Relaxed structures from a DFT study of pyridine adsorbed on hydroxylated bixbyite In2O3(111), with 3.4 bridging OH per nm²

They can include metastable forms and reference structures, such as a clean host or a free molecule. Learned potentials proposed many of the starting structures, and made any amorphous part.

A slab (C5H17In48NO78), relaxed in r2SCAN+rVV10 with the first 49 atoms held:
149
Lattice="14.3236 0 0 -7.1618 12.4046 0 0 0 32" pbc="T T F"
H 4.276 0.312 5.001
H 11.913 3.546 5
H 5.291 8.563 5
H 0.086 6.326 5.257
H -1.729 9.163 5.256
H 1.632 9.319 5.257
O 4.125 0.157 5.938
O 12.12 3.493 5.937
O 5.232 8.755 5.94
O -0.043 6.332 6.211
O 1.694 9.202 6.211
O -1.659 9.272 6.21
O 3.449 5.996 6.622
O -3.696 6.417 6.621
O 0.241 12.394 6.621
O 8.838 3.029 6.812
O 5.363 3.233 6.812
O 7.277 6.14 6.812
O 10.528 0.131 6.859
O 2.008 3.218 6.858
O 8.942 9.053 6.859
In -1.904 5.331 7.169
In 3.492 8.091 7.17
In -1.595 11.385 7.169
In 3.666 1.933 7.328
In 7.031 1.986 7.265
In 10.812 2.209 7.328
In 9.084 5.096 7.264
In 5.364 5.319 7.264
In 7 8.26 7.328
In -0.003 8.269 7.389
In 1.7 5.216 7.525
In -3.497 8.32 7.525
In 1.79 11.269 7.525
In 0.347 2.245 7.673
In -5.394 10.978 7.673
In 5.04 11.583 7.672
O 1.87 0.644 7.817
O 12.826 1.298 7.816
O 6.782 10.46 7.818
O -0.257 4.351 8.133
O 3.517 10.007 8.134
O -3.268 10.448 8.133
O 5.279 0.783 8.196
O 11.002 4.181 8.196
O 5.197 7.437 8.195
O -1.653 7.294 8.305
O 1.667 7.327 8.305
O -0.021 10.185 8.306
O 7.31 2.261 9.321
O 5.438 4.948 9.327
O 8.706 5.213 9.319
O 10.554 1.842 9.521
O 3.476 2.341 9.525
O 7.44 8.22 9.521
O 1.939 4.878 9.688
O -3.905 8.29 9.693
O 1.959 11.64 9.692
O 0.292 2.02 9.851
O -5.548 11.131 9.856
O 5.262 11.647 9.85
In 2.056 0.865 10.17
In 5.406 1.29 10.2
In 12.538 1.344 10.168
In 10.499 4.044 10.198
In 5.551 7.075 10.205
In 6.89 10.187 10.169
In -0.001 4.137 10.314
In -3.554 10.33 10.344
In 3.571 10.337 10.315
In 8.756 1.202 10.44
In 7.153 4.14 10.361
In 1.78 6.921 10.449
In 8.897 6.991 10.439
In 3.814 4.216 10.458
In -2.06 7.412 10.463
In 0.258 10.491 10.468
O -0.292 6.248 10.766
O 1.897 9.015 10.771
O -1.595 9.54 10.828
O -1.934 3.385 10.95
O 5.191 9.042 10.953
O -3.266 12.386 10.954
O 6.881 0.075 11.105
O 10.823 5.924 11.102
O 3.754 6.428 11.136
O 5.596 3.045 11.375
O 8.883 3.339 11.366
O 6.977 6.033 11.372
O 12.649 0.941 12.315
O 1.655 0.981 12.319
O 7.185 10.483 12.314
O 9.144 0.864 12.44
O 8.999 7.495 12.438
O 0.263 3.955 12.504
O 3.321 4.072 12.457
O -3.845 10.195 12.545
O 3.605 10.662 12.506
O -1.919 7.592 12.736
O 1.476 6.966 12.826
O 0.413 10.257 12.773
In -0.379 6.038 12.94
In 2.109 9.069 12.941
In -1.695 3.051 13.111
In 5.362 9.414 13.113
In -1.721 9.66 13.097
In -3.653 12.345 13.117
In -7.159 12.403 13.213
In 7.328 0.053 13.28
In 3.488 6.048 13.326
In 10.619 6.325 13.27
In 8.97 2.966 13.433
In 5.234 3.171 13.445
In 7.265 6.296 13.439
In 10.834 0.183 13.455
In 1.894 2.931 13.462
In 8.76 9.297 13.46
O -2.029 5.047 13.78
O 3.785 8.136 13.781
O -1.752 11.666 13.761
O 7.063 2.149 13.89
O 8.941 5.057 13.885
O 5.458 5.239 13.905
O 10.888 2.273 14.048
O 3.679 1.847 14.051
O 6.913 8.305 14.053
O 0.027 1.942 14.407
O -5.509 11.408 14.413
O 5.464 11.465 14.405
O -4.157 8.065 14.724
O 2.231 4.744 14.765
O 1.933 12.023 14.767
N -0.81 8.858 15.219
H -2.03 7.209 15.327
H 0.534 10.434 15.306
H -0.106 1.943 15.36
H 5.531 11.348 15.359
H -5.437 11.52 15.367
H 9.042 0.147 15.571
H 2.686 4.548 15.591
C -1.061 7.599 15.604
H -4.472 7.82 15.599
C 0.352 9.408 15.597
C -0.14 6.822 16.292
C 1.328 8.703 16.29
H -0.384 5.796 16.531
H 2.264 9.191 16.53
C 1.092 7.375 16.616
H 1.851 6.783 17.112

A slab (C5H17In48NO78), relaxed in r2SCAN+rVV10 with the first 49 atoms held:
149
Lattice="14.3236 0 0 -7.1618 12.4046 0 0 0 32" pbc="T T F"
H 4.276 0.312 5.001
H 11.913 3.546 5
H 5.291 8.563 5
H 0.086 6.326 5.257
H -1.729 9.163 5.256
H 1.632 9.319 5.257
O 4.125 0.157 5.938
O 12.12 3.493 5.937
O 5.232 8.755 5.94
O -0.043 6.332 6.211
O 1.694 9.202 6.211
O -1.659 9.272 6.21
O 3.449 5.996 6.622
O -3.696 6.417 6.621
O 0.241 12.394 6.621
O 8.838 3.029 6.812
O 5.363 3.233 6.812
O 7.277 6.14 6.812
O 10.528 0.131 6.859
O 2.008 3.218 6.858
O 8.942 9.053 6.859
In -1.904 5.331 7.169
In 3.492 8.091 7.17
In -1.595 11.385 7.169
In 3.666 1.933 7.328
In 7.031 1.986 7.265
In 10.812 2.209 7.328
In 9.084 5.096 7.264
In 5.364 5.319 7.264
In 7 8.26 7.328
In -0.003 8.269 7.389
In 1.7 5.216 7.525
In -3.497 8.32 7.525
In 1.79 11.269 7.525
In 0.347 2.245 7.673
In -5.394 10.978 7.673
In 5.04 11.583 7.672
O 1.87 0.644 7.817
O 12.826 1.298 7.816
O 6.782 10.46 7.818
O -0.257 4.351 8.133
O 3.517 10.007 8.134
O -3.268 10.448 8.133
O 5.279 0.783 8.196
O 11.002 4.181 8.196
O 5.197 7.437 8.195
O -1.653 7.294 8.305
O 1.667 7.327 8.305
O -0.021 10.185 8.306
O 7.31 2.26 9.321
O 5.437 4.947 9.327
O 8.705 5.211 9.319
O 10.554 1.842 9.521
O 3.475 2.34 9.525
O 7.439 8.219 9.52
O 1.938 4.878 9.688
O -3.905 8.29 9.693
O 1.959 11.64 9.692
O 0.291 2.019 9.851
O -5.548 11.13 9.856
O 5.262 11.646 9.85
In 2.056 0.864 10.17
In 5.406 1.289 10.2
In 12.537 1.344 10.168
In 10.499 4.043 10.198
In 5.551 7.074 10.205
In 6.89 10.186 10.169
In -0.002 4.137 10.314
In -3.555 10.329 10.345
In 3.571 10.337 10.315
In 8.755 1.202 10.441
In 7.152 4.139 10.361
In 1.779 6.92 10.449
In 8.897 6.991 10.438
In 3.813 4.216 10.458
In -2.06 7.411 10.464
In 0.258 10.492 10.468
O -0.294 6.248 10.768
O 1.897 9.014 10.769
O -1.594 9.539 10.828
O -1.934 3.384 10.951
O 5.191 9.041 10.952
O -3.267 12.385 10.954
O 6.881 0.075 11.107
O 10.823 5.923 11.101
O 3.753 6.427 11.136
O 5.595 3.044 11.375
O 8.883 3.338 11.367
O 6.976 6.032 11.372
O 12.648 0.94 12.316
O 1.654 0.979 12.318
O 7.184 10.482 12.314
O 9.143 0.863 12.443
O 8.998 7.494 12.436
O 0.262 3.955 12.505
O 3.32 4.071 12.457
O -3.843 10.193 12.546
O 3.605 10.661 12.505
O -1.923 7.592 12.739
O 1.474 6.965 12.825
O 0.414 10.257 12.77
In -0.381 6.037 12.942
In 2.109 9.067 12.937
In -1.696 3.05 13.112
In 5.361 9.413 13.112
In -1.715 9.661 13.096
In -3.654 12.343 13.117
In -7.16 12.402 13.213
In 7.327 0.051 13.284
In 3.487 6.046 13.326
In 10.617 6.323 13.268
In 8.969 2.964 13.434
In 5.233 3.169 13.445
In 7.264 6.295 13.438
In 10.833 0.181 13.456
In 1.893 2.929 13.461
In 8.758 9.296 13.458
O -2.032 5.046 13.78
O 3.784 8.135 13.781
O -1.752 11.665 13.761
O 7.062 2.148 13.891
O 8.939 5.056 13.885
O 5.456 5.238 13.904
O 10.887 2.27 14.05
O 3.677 1.846 14.051
O 6.911 8.304 14.052
O 0.026 1.941 14.407
O -5.511 11.407 14.413
O 5.463 11.464 14.405
O -4.175 8.06 14.732
O 2.229 4.745 14.763
O 1.929 12.011 14.763
N -0.797 8.844 15.215
H -2.115 7.278 15.347
H 0.636 10.343 15.283
H -0.106 1.942 15.36
H 5.53 11.346 15.358
H -5.438 11.518 15.366
H 9.036 0.117 15.578
H 2.68 4.551 15.591
C -1.123 7.609 15.619
H 9.803 7.8 15.593
C 0.396 9.331 15.587
C -0.252 6.79 16.322
C 1.325 8.579 16.296
H 2.288 9.012 16.532
H -0.56 5.784 16.576
C 1.008 7.274 16.644
H 1.728 6.647 17.154

A slab (C5H17In48NO78), relaxed in r2SCAN+rVV10 with the first 49 atoms held:
149
Lattice="14.3236 0 0 -7.1618 12.4046 0 0 0 32" pbc="T T F"
H 4.276 0.312 5.001
H 11.913 3.546 5
H 5.291 8.563 5
H 0.086 6.326 5.257
H -1.729 9.163 5.256
H 1.632 9.319 5.257
O 4.125 0.157 5.938
O 12.12 3.493 5.937
O 5.232 8.755 5.94
O -0.043 6.332 6.211
O 1.694 9.202 6.211
O -1.659 9.272 6.21
O 3.449 5.996 6.622
O -3.696 6.417 6.621
O 0.241 12.394 6.621
O 8.838 3.029 6.812
O 5.363 3.233 6.812
O 7.277 6.14 6.812
O 10.528 0.131 6.859
O 2.008 3.218 6.858
O 8.942 9.053 6.859
In -1.904 5.331 7.169
In 3.492 8.091 7.17
In -1.595 11.385 7.169
In 3.666 1.933 7.328
In 7.031 1.986 7.265
In 10.812 2.209 7.328
In 9.084 5.096 7.264
In 5.364 5.319 7.264
In 7 8.26 7.328
In -0.003 8.269 7.389
In 1.7 5.216 7.525
In -3.497 8.32 7.525
In 1.79 11.269 7.525
In 0.347 2.245 7.673
In -5.394 10.978 7.673
In 5.04 11.583 7.672
O 1.87 0.644 7.817
O 12.826 1.298 7.816
O 6.782 10.46 7.818
O -0.257 4.351 8.133
O 3.517 10.007 8.134
O -3.268 10.448 8.133
O 5.279 0.783 8.196
O 11.002 4.181 8.196
O 5.197 7.437 8.195
O -1.653 7.294 8.305
O 1.667 7.327 8.305
O -0.021 10.185 8.306
O 7.316 2.235 9.327
O 5.454 4.934 9.319
O 8.707 5.201 9.32
O 10.555 1.841 9.526
O 3.481 2.334 9.52
O 7.447 8.22 9.521
O 1.93 4.878 9.693
O -3.903 8.282 9.691
O 1.964 11.645 9.689
O 0.292 2.035 9.856
O -5.559 11.139 9.851
O 5.262 11.648 9.851
In 2.053 0.875 10.169
In 5.417 1.27 10.206
In 12.543 1.349 10.17
In 10.499 4.038 10.2
In 5.569 7.072 10.197
In 6.886 10.187 10.168
In -0.011 4.163 10.345
In -3.579 10.33 10.314
In 3.575 10.336 10.315
In 7.158 4.125 10.361
In 3.817 4.21 10.438
In 8.901 6.982 10.441
In 0.275 10.486 10.449
In 8.762 1.195 10.459
In 1.769 6.916 10.463
In -2.058 7.384 10.467
O -0.306 6.256 10.828
O 1.893 9.027 10.768
O -1.597 9.541 10.769
O -1.935 3.384 10.954
O 5.194 9.038 10.951
O -3.268 12.38 10.952
O 6.877 0.038 11.137
O 10.814 5.922 11.106
O 3.778 6.412 11.101
O 5.607 3.026 11.372
O 8.885 3.324 11.375
O 6.987 6.025 11.367
O 12.644 0.944 12.319
O 1.649 0.982 12.313
O 7.181 10.484 12.316
O 3.331 4.046 12.436
O 9.001 7.487 12.442
O 9.134 0.84 12.458
O 0.252 3.981 12.546
O -3.878 10.197 12.504
O 3.602 10.655 12.505
O 1.544 6.944 12.739
O -1.934 7.636 12.769
O 0.388 10.199 12.827
In 2.12 9.056 12.943
In -1.75 9.699 12.937
In -1.705 3.07 13.117
In -0.352 6.091 13.097
In 5.364 9.412 13.112
In -3.675 12.342 13.112
In -0.004 0.004 13.213
In 3.534 6.034 13.268
In 10.611 6.32 13.283
In 0.178 12.402 13.328
In 8.958 2.948 13.445
In 5.236 3.144 13.438
In 7.267 6.286 13.434
In 10.836 0.176 13.462
In 1.889 2.938 13.458
In 8.746 9.292 13.455
O -2.068 5.056 13.761
O 3.804 8.122 13.78
O -1.78 11.615 13.781
O 7.055 2.107 13.904
O 8.928 5.043 13.891
O 5.471 5.215 13.886
O 6.909 8.294 14.049
O 3.672 1.835 14.052
O 10.882 2.263 14.051
O 0.034 1.93 14.413
O -5.502 11.404 14.405
O 5.464 11.458 14.407
O 2.263 4.762 14.731
O -4.21 8.071 14.763
O 1.934 11.962 14.763
N -0.105 7.3 15.212
H 1.911 6.945 15.344
H -2.121 7.787 15.281
H -0.099 1.938 15.366
H 5.529 11.343 15.361
H -5.434 11.521 15.358
H 9.037 0.041 15.593
H 2.66 4.594 15.592
C 1.126 7.634 15.621
H 9.699 7.768 15.578
C -1.125 8.084 15.589
C 1.396 8.791 16.337
C -0.943 9.257 16.311
H 2.42 9.027 16.596
H -1.802 9.871 16.551
C 0.344 9.635 16.666
H 0.523 10.566 17.189

A slab (C5H17In48NO78), relaxed in r2SCAN+rVV10 with the first 49 atoms held:
149
Lattice="14.3236 0 0 -7.1618 12.4046 0 0 0 32" pbc="T T F"
H 4.276 0.312 5.001
H 11.913 3.546 5
H 5.291 8.563 5
H 0.086 6.326 5.257
H -1.729 9.163 5.256
H 1.632 9.319 5.257
O 4.125 0.157 5.938
O 12.12 3.493 5.937
O 5.232 8.755 5.94
O -0.043 6.332 6.211
O 1.694 9.202 6.211
O -1.659 9.272 6.21
O 3.449 5.996 6.622
O -3.696 6.417 6.621
O 0.241 12.394 6.621
O 8.838 3.029 6.812
O 5.363 3.233 6.812
O 7.277 6.14 6.812
O 10.528 0.131 6.859
O 2.008 3.218 6.858
O 8.942 9.053 6.859
In -1.904 5.331 7.169
In 3.492 8.091 7.17
In -1.595 11.385 7.169
In 3.666 1.933 7.328
In 7.031 1.986 7.265
In 10.812 2.209 7.328
In 9.084 5.096 7.264
In 5.364 5.319 7.264
In 7 8.26 7.328
In -0.003 8.269 7.389
In 1.7 5.216 7.525
In -3.497 8.32 7.525
In 1.79 11.269 7.525
In 0.347 2.245 7.673
In -5.394 10.978 7.673
In 5.04 11.583 7.672
O 1.87 0.644 7.817
O 12.826 1.298 7.816
O 6.782 10.46 7.818
O -0.257 4.351 8.133
O 3.517 10.007 8.134
O -3.268 10.448 8.133
O 5.279 0.783 8.196
O 11.002 4.181 8.196
O 5.197 7.437 8.195
O -1.653 7.294 8.305
O 1.667 7.327 8.305
O -0.021 10.185 8.306
O 7.32 2.257 9.32
O 5.462 4.941 9.32
O 8.725 5.219 9.326
O 10.557 1.849 9.521
O 3.477 2.341 9.521
O 7.447 8.221 9.525
O 1.936 4.885 9.691
O -3.91 8.284 9.688
O 1.967 11.638 9.693
O 0.29 2.021 9.85
O -5.561 11.139 9.852
O 5.248 11.641 9.856
In 2.054 0.871 10.168
In 5.41 1.288 10.198
In 12.535 1.341 10.168
In 10.51 4.057 10.206
In 5.572 7.075 10.2
In 6.879 10.189 10.171
In 0.001 4.141 10.315
In -3.581 10.334 10.314
In 3.558 10.315 10.346
In 8.765 1.201 10.438
In 7.167 4.138 10.361
In 3.822 4.218 10.441
In -2.061 7.401 10.449
In 1.792 6.932 10.467
In 8.903 6.991 10.458
In 0.284 10.48 10.464
O -0.307 6.252 10.769
O 1.893 9.012 10.828
O -1.607 9.532 10.768
O -1.93 3.385 10.952
O 5.194 9.038 10.954
O -3.267 12.384 10.951
O 6.877 0.067 11.101
O 10.848 5.937 11.137
O 3.783 6.405 11.106
O 5.608 3.04 11.367
O 8.895 3.344 11.372
O 6.998 6.034 11.375
O 12.645 0.938 12.313
O 1.649 0.978 12.316
O 7.179 10.479 12.319
O 9.15 0.862 12.436
O 3.335 4.052 12.442
O 0.265 3.949 12.504
O 9.025 7.491 12.457
O -3.871 10.197 12.505
O 3.584 10.633 12.546
O 0.371 10.27 12.738
O 1.511 6.914 12.77
O -1.87 7.642 12.826
In -0.367 6.041 12.938
In -1.745 9.713 12.943
In -1.694 3.051 13.112
In 2.059 9.056 13.097
In 5.351 9.394 13.117
In -3.675 12.345 13.112
In 7.156 12.401 13.213
In 7.327 0.045 13.269
In 3.54 6.03 13.283
In -3.672 6.359 13.327
In 8.979 2.963 13.438
In 5.242 3.152 13.434
In 7.287 6.285 13.444
In 10.831 0.168 13.459
In 1.899 2.929 13.455
In 8.749 9.297 13.462
O -2.012 5.056 13.78
O 3.813 8.086 13.761
O -1.779 11.639 13.78
O 7.067 2.132 13.885
O 8.966 5.057 13.904
O 5.488 5.212 13.89
O 3.682 1.838 14.049
O 10.894 2.264 14.052
O 6.918 8.293 14.051
O 0.032 1.938 14.405
O -5.497 11.409 14.407
O 5.469 11.47 14.413
O 1.901 11.983 14.73
O 2.273 4.724 14.763
O -4.172 8.098 14.764
N 0.889 8.667 15.214
H 1.48 6.68 15.285
H 0.18 10.588 15.342
H -0.104 1.94 15.358
H 5.528 11.352 15.367
H -5.431 11.522 15.361
H 9.01 0 15.594
H 2.745 4.515 15.577
C 0.72 7.391 15.588
H 9.757 7.803 15.591
C -0.023 9.563 15.616
C -0.393 6.957 16.298
C -1.166 9.213 16.32
H -0.494 5.906 16.536
C -1.37 7.879 16.644
H -1.887 9.98 16.573
H -2.271 7.565 17.155
